Relaxed structures: AlP0.75Sb0.25/In0.3125Ga0.6875P on In0.3125Ga0.6875P(110)

Each layer is strained to the substrate's lattice, and an alloy is one quasirandom cell.

Bulk AlP0.75Sb0.25, strained in its (110) plane (16 Al, 12 P and 4 Sb atoms), relaxed in r2SCAN+rVV10:
32
Lattice="7.8857 0 0 0 11.152 0 0 0 8.0243" pbc="T T T"
Al 0.023 0.009 1.036
P 1.949 4.132 1.071
P 5.936 4.139 1.102
Al 3.935 5.468 1.147
P 1.945 9.789 1.079
P 5.942 9.788 1.075
Al 0.007 5.495 1.172
Al 3.926 11.045 1.158
Al 5.918 2.606 2.893
P 0.024 1.346 2.989
P 3.914 1.355 2.982
Al 1.958 2.723 2.997
P 0.021 7.013 2.973
P 3.919 7.006 2.975
Al 5.933 8.343 3.005
Al 1.951 8.372 2.983
Al 0.14 5.621 4.842
Al 3.946 11.079 4.849
P 1.943 4.122 4.941
Al 3.789 5.59 4.862
P 1.947 9.795 4.934
P 5.941 9.793 4.933
Al 0.001 0.039 4.983
Sb 5.926 4.137 4.972
P 0.037 1.342 7.047
Sb 3.925 1.348 7.035
Al 1.842 2.898 7.026
Sb 0.018 6.987 7.047
Sb 3.922 6.987 7.045
Al 5.912 8.622 7.014
Al 1.972 8.656 7.033
Al 6.066 2.789 7.189

A superlattice of the two layers (32 Al, 22 Ga, 10 In, 56 P and 8 Sb atoms), relaxed in r2SCAN:
128
Lattice="7.8857 0 0 0 11.152 0 0 0 31.8146" pbc="T T T"
P 5.904 4.218 0.981
Al 3.951 5.61 1.037
Al 7.874 5.602 0.983
P 5.91 9.708 1.018
P 1.972 9.752 0.979
Al 3.953 11.079 0.963
Al 7.874 11.076 1.053
P 1.975 4.295 1.151
P 3.913 1.368 2.832
Al 5.918 2.647 2.769
P 0.024 1.362 2.938
P 0.018 7.058 2.862
P 3.92 7.059 2.928
Al 1.959 8.425 2.942
Al 1.963 2.766 2.965
Al 5.923 8.375 2.996
Al 0.137 5.646 4.729
Al 3.945 11.127 4.744
Al 3.785 5.602 4.782
Al 7.883 0.092 4.942
P 1.935 4.144 4.909
Sb 5.927 4.154 4.872
P 1.944 9.847 4.879
P 5.94 9.845 4.891
Sb 3.925 1.389 6.941
Sb 0.016 7.01 6.948
P 0.033 1.388 6.992
Al 1.839 2.934 6.984
Sb 3.923 7.01 6.964
Al 5.91 8.649 6.953
Al 1.972 8.679 6.959
Al 6.063 2.832 7.112
Al 0.017 0.037 8.978
P 1.949 4.17 9.039
P 1.944 9.822 9.02
P 5.939 9.817 9.032
P 5.934 4.173 9.058
Al 0.005 5.533 9.12
Al 3.935 5.506 9.102
Al 3.927 11.078 9.087
P 0.02 1.372 10.919
P 3.915 1.37 10.927
Al 5.914 2.636 10.853
Al 1.96 2.746 10.948
P 0.021 7.053 10.927
P 3.919 7.05 10.925
Al 1.952 8.409 10.924
Al 5.932 8.379 10.963
Al 3.784 5.629 12.805
Al 0.142 5.655 12.798
Al 3.944 11.089 12.799
Al 7.883 0.059 12.894
P 1.946 4.168 12.867
Sb 5.921 4.192 12.919
P 1.943 9.808 12.885
P 5.942 9.802 12.91
Sb 3.928 1.441 14.926
P 0.03 1.461 14.854
Al 1.842 2.971 14.954
Sb 3.916 6.969 15.026
Al 1.97 8.639 14.969
Al 5.916 8.582 14.975
Al 6.063 2.852 15.143
Sb 0.026 6.958 15.054
In 7.87 0.112 17.01
P 1.942 9.732 17.022
P 1.95 4.132 17.061
P 5.934 4.103 17.149
Ga 3.955 5.428 17.136
P 5.946 9.637 17.093
Ga 7.872 5.476 17.223
In 3.963 11.145 17.234
P 4.043 6.806 19.047
In 1.982 8.246 19.043
Ga 5.904 8.243 19.022
P 7.884 1.549 19.069
Ga 1.985 2.829 19.058
P 7.786 6.847 19.127
Ga 5.904 2.828 19.152
P 3.946 1.474 19.252
P 1.975 4.292 20.918
Ga 3.975 5.559 21.049
P 5.817 9.587 21
In 7.855 11.084 21.008
P 5.913 4.192 21.09
Ga 7.857 5.55 21.08
P 2.078 9.704 21.117
Ga 3.984 11.105 21.079
P 4.056 1.373 22.951
P 7.78 1.456 22.996
In 1.995 2.824 22.972
Ga 5.899 2.82 23.009
P 0.005 6.914 23.02
P 3.941 6.887 23.021
Ga 5.898 8.244 22.99
Ga 1.992 8.264 22.995
P 1.969 9.635 24.895
P 5.901 4.15 24.976
Ga 3.972 5.535 24.987
Ga 7.855 5.539 24.991
P 5.914 9.52 24.995
In 3.978 11.118 25.026
In 7.848 11.126 25.008
P 1.982 4.25 25.065
P 0.006 1.548 26.985
Ga 5.901 2.838 26.977
Ga 1.989 2.859 26.984
P 4.044 6.816 26.964
P 7.782 6.84 26.97
Ga 5.897 8.237 26.968
In 1.983 8.253 26.986
P 3.942 1.465 27.07
P 1.972 4.265 28.877
Ga 3.977 5.541 28.942
Ga 7.854 5.546 28.931
P 5.826 9.635 28.887
Ga 3.982 11.131 28.936
P 5.916 4.157 28.953
P 2.07 9.746 29.018
In 7.855 11.14 28.969
P 0.001 6.967 30.842
P 4.054 1.314 30.878
In 1.995 2.786 30.924
Ga 5.898 2.799 30.89
P 3.945 6.933 30.879
Ga 1.993 8.316 30.896
Ga 5.898 8.316 30.873
P 7.78 1.4 31.044
